Relaxed structures from a DFT study of a single Cu adatom at a close-packed step, with Ni in every second site of its edge, of Cu(100)

They can include metastable forms and reference structures, such as a clean host or a free molecule. Learned potentials proposed many of the starting structures, and made any amorphous part.

A clean slab (Cu78Ni2), relaxed in r2SCAN+rVV10 with the first 40 atoms held:
80
Lattice="10.0709 0 0 1.2589 11.4688 0 0 0 22.9" pbc="T T F"
Cu 1.259 7.6 2
Cu 3.777 7.6 2
Cu 6.294 7.6 2
Cu 8.812 7.6 2
Cu 1.259 10.087 2.391
Cu 3.777 10.087 2.391
Cu 6.294 10.087 2.391
Cu 8.812 10.087 2.391
Cu 2.518 1.105 2.782
Cu 5.035 1.105 2.782
Cu 7.553 1.105 2.782
Cu 10.071 1.105 2.782
Cu 2.518 3.593 3.172
Cu 5.035 3.593 3.172
Cu 7.553 3.593 3.172
Cu 10.071 3.593 3.172
Cu 2.518 6.08 3.563
Cu 5.035 6.08 3.563
Cu 7.553 6.08 3.563
Cu 10.071 6.08 3.563
Cu 2.518 8.567 3.954
Cu 5.035 8.567 3.954
Cu 7.553 8.567 3.954
Cu 10.071 8.567 3.954
Cu 2.518 11.054 4.345
Cu 5.035 11.054 4.345
Cu 7.553 11.054 4.345
Cu 10.071 11.054 4.345
Cu 1.259 2.073 4.736
Cu 3.777 2.073 4.736
Cu 6.294 2.073 4.736
Cu 8.812 2.073 4.736
Cu 1.259 4.56 5.127
Cu 3.777 4.56 5.127
Cu 6.294 4.56 5.127
Cu 8.812 4.56 5.127
Cu 1.259 7.047 5.517
Cu 3.777 7.047 5.517
Cu 6.294 7.047 5.517
Cu 8.812 7.047 5.517
Cu 1.259 9.54 5.913
Cu 3.777 9.541 5.918
Cu 6.294 9.54 5.913
Cu 8.812 9.541 5.918
Cu 2.519 0.533 6.324
Cu 5.036 0.533 6.324
Cu 7.554 0.533 6.324
Cu 10.072 0.533 6.324
Cu 2.519 3.027 6.701
Cu 5.035 3.026 6.701
Cu 7.554 3.027 6.701
Cu 10.071 3.026 6.701
Cu 2.518 5.516 7.081
Cu 5.037 5.515 7.081
Cu 7.553 5.516 7.081
Cu 10.073 5.515 7.081
Cu 2.516 8.008 7.449
Cu 5.038 8.008 7.45
Cu 7.551 8.008 7.449
Cu 10.074 8.008 7.45
Cu 2.52 10.532 7.926
Cu 5.033 10.533 7.927
Cu 7.556 10.532 7.926
Cu 10.069 10.533 7.927
Cu 1.259 1.533 8.232
Cu 3.778 1.537 8.232
Cu 6.295 1.533 8.232
Cu 8.813 1.537 8.232
Cu 1.26 4.009 8.605
Cu 3.777 4.019 8.607
Cu 6.296 4.009 8.605
Cu 8.813 4.019 8.607
Cu 1.26 6.487 8.982
Cu 3.778 6.502 8.978
Cu 6.296 6.487 8.982
Cu 8.813 6.502 8.978
Ni 3.776 8.932 9.243
Ni 8.812 8.932 9.243
Cu 1.259 8.947 9.319
Cu 6.294 8.947 9.319

A clean slab (Cu78Ni2), relaxed in PBEsol with the first 40 atoms held:
80
Lattice="10.08 0 0 1.26 11.4791 0 0 0 22.9206" pbc="T T F"
Cu 1.26 7.607 2.002
Cu 3.78 7.607 2.002
Cu 6.3 7.607 2.002
Cu 8.82 7.607 2.002
Cu 1.26 10.096 2.393
Cu 3.78 10.096 2.393
Cu 6.3 10.096 2.393
Cu 8.82 10.096 2.393
Cu 2.52 1.106 2.784
Cu 5.04 1.106 2.784
Cu 7.56 1.106 2.784
Cu 10.08 1.106 2.784
Cu 2.52 3.596 3.175
Cu 5.04 3.596 3.175
Cu 7.56 3.596 3.175
Cu 10.08 3.596 3.175
Cu 2.52 6.085 3.566
Cu 5.04 6.085 3.566
Cu 7.56 6.085 3.566
Cu 10.08 6.085 3.566
Cu 2.52 8.575 3.958
Cu 5.04 8.575 3.958
Cu 7.56 8.575 3.958
Cu 10.08 8.575 3.958
Cu 2.52 11.064 4.349
Cu 5.04 11.064 4.349
Cu 7.56 11.064 4.349
Cu 10.08 11.064 4.349
Cu 1.26 2.075 4.74
Cu 3.78 2.075 4.74
Cu 6.3 2.075 4.74
Cu 8.82 2.075 4.74
Cu 1.26 4.564 5.131
Cu 3.78 4.564 5.131
Cu 6.3 4.564 5.131
Cu 8.82 4.564 5.131
Cu 1.26 7.053 5.522
Cu 3.78 7.053 5.522
Cu 6.3 7.053 5.522
Cu 8.82 7.053 5.522
Cu 1.26 9.55 5.917
Cu 6.3 9.55 5.917
Cu 3.78 9.551 5.922
Cu 8.82 9.551 5.922
Cu 2.521 0.533 6.327
Cu 5.041 0.533 6.328
Cu 7.561 0.533 6.327
Cu 10.081 0.533 6.328
Cu 2.521 3.031 6.703
Cu 5.04 3.031 6.703
Cu 7.561 3.031 6.703
Cu 10.08 3.031 6.703
Cu 2.52 5.522 7.084
Cu 5.042 5.521 7.084
Cu 7.56 5.522 7.084
Cu 10.082 5.521 7.084
Cu 2.518 8.016 7.452
Cu 5.043 8.016 7.452
Cu 7.558 8.016 7.452
Cu 10.083 8.016 7.452
Cu 2.522 10.543 7.93
Cu 5.038 10.544 7.932
Cu 7.562 10.543 7.93
Cu 10.078 10.544 7.932
Cu 1.26 1.538 8.229
Cu 3.781 1.542 8.23
Cu 6.3 1.538 8.229
Cu 8.821 1.542 8.23
Cu 1.261 4.014 8.604
Cu 3.781 4.024 8.606
Cu 6.301 4.014 8.604
Cu 8.821 4.024 8.606
Cu 1.261 6.493 8.982
Cu 3.781 6.509 8.98
Cu 6.301 6.493 8.982
Cu 8.821 6.509 8.98
Ni 3.78 8.939 9.244
Ni 8.819 8.939 9.244
Cu 1.26 8.952 9.319
Cu 6.299 8.952 9.319

A clean slab (Cu78Ni2), relaxed in RPBE with the first 40 atoms held:
80
Lattice="10.3891 0 0 1.2986 11.8312 0 0 0 23.6236" pbc="T T F"
Cu 1.299 7.84 2.063
Cu 3.896 7.84 2.063
Cu 6.493 7.84 2.063
Cu 9.091 7.84 2.063
Cu 1.299 10.406 2.466
Cu 3.896 10.406 2.466
Cu 6.493 10.406 2.466
Cu 9.091 10.406 2.466
Cu 2.597 1.14 2.87
Cu 5.194 1.14 2.87
Cu 7.792 1.14 2.87
Cu 10.389 1.14 2.87
Cu 2.597 3.706 3.273
Cu 5.194 3.706 3.273
Cu 7.792 3.706 3.273
Cu 10.389 3.706 3.273
Cu 2.597 6.272 3.676
Cu 5.194 6.272 3.676
Cu 7.792 6.272 3.676
Cu 10.389 6.272 3.676
Cu 2.597 8.838 4.079
Cu 5.194 8.838 4.079
Cu 7.792 8.838 4.079
Cu 10.389 8.838 4.079
Cu 2.597 11.403 4.482
Cu 5.194 11.403 4.482
Cu 7.792 11.403 4.482
Cu 10.389 11.403 4.482
Cu 1.299 2.138 4.886
Cu 3.896 2.138 4.886
Cu 6.493 2.138 4.886
Cu 9.091 2.138 4.886
Cu 1.299 4.704 5.289
Cu 3.896 4.704 5.289
Cu 6.493 4.704 5.289
Cu 9.091 4.704 5.289
Cu 1.299 7.27 5.692
Cu 3.896 7.27 5.692
Cu 6.493 7.27 5.692
Cu 9.091 7.27 5.692
Cu 1.298 9.838 6.094
Cu 3.896 9.839 6.099
Cu 6.493 9.838 6.094
Cu 9.09 9.839 6.099
Cu 2.598 0.545 6.521
Cu 5.195 0.544 6.522
Cu 7.793 0.545 6.521
Cu 10.39 0.544 6.522
Cu 2.598 3.125 6.908
Cu 5.194 3.125 6.907
Cu 7.793 3.125 6.908
Cu 10.389 3.125 6.907
Cu 2.597 5.692 7.302
Cu 5.196 5.692 7.302
Cu 7.791 5.692 7.302
Cu 10.391 5.692 7.302
Cu 2.595 8.262 7.685
Cu 5.197 8.262 7.685
Cu 7.789 8.262 7.685
Cu 10.392 8.262 7.685
Cu 2.6 10.859 8.171
Cu 5.191 10.86 8.172
Cu 7.795 10.859 8.171
Cu 10.386 10.86 8.172
Cu 1.299 1.584 8.472
Cu 3.897 1.589 8.473
Cu 6.493 1.584 8.472
Cu 9.092 1.589 8.473
Cu 1.3 4.137 8.864
Cu 3.896 4.149 8.867
Cu 6.494 4.137 8.864
Cu 9.091 4.149 8.867
Cu 1.3 6.69 9.259
Cu 3.897 6.71 9.257
Cu 6.495 6.69 9.259
Cu 9.092 6.71 9.257
Ni 3.895 9.212 9.522
Ni 9.09 9.212 9.522
Cu 1.298 9.226 9.614
Cu 6.492 9.226 9.614
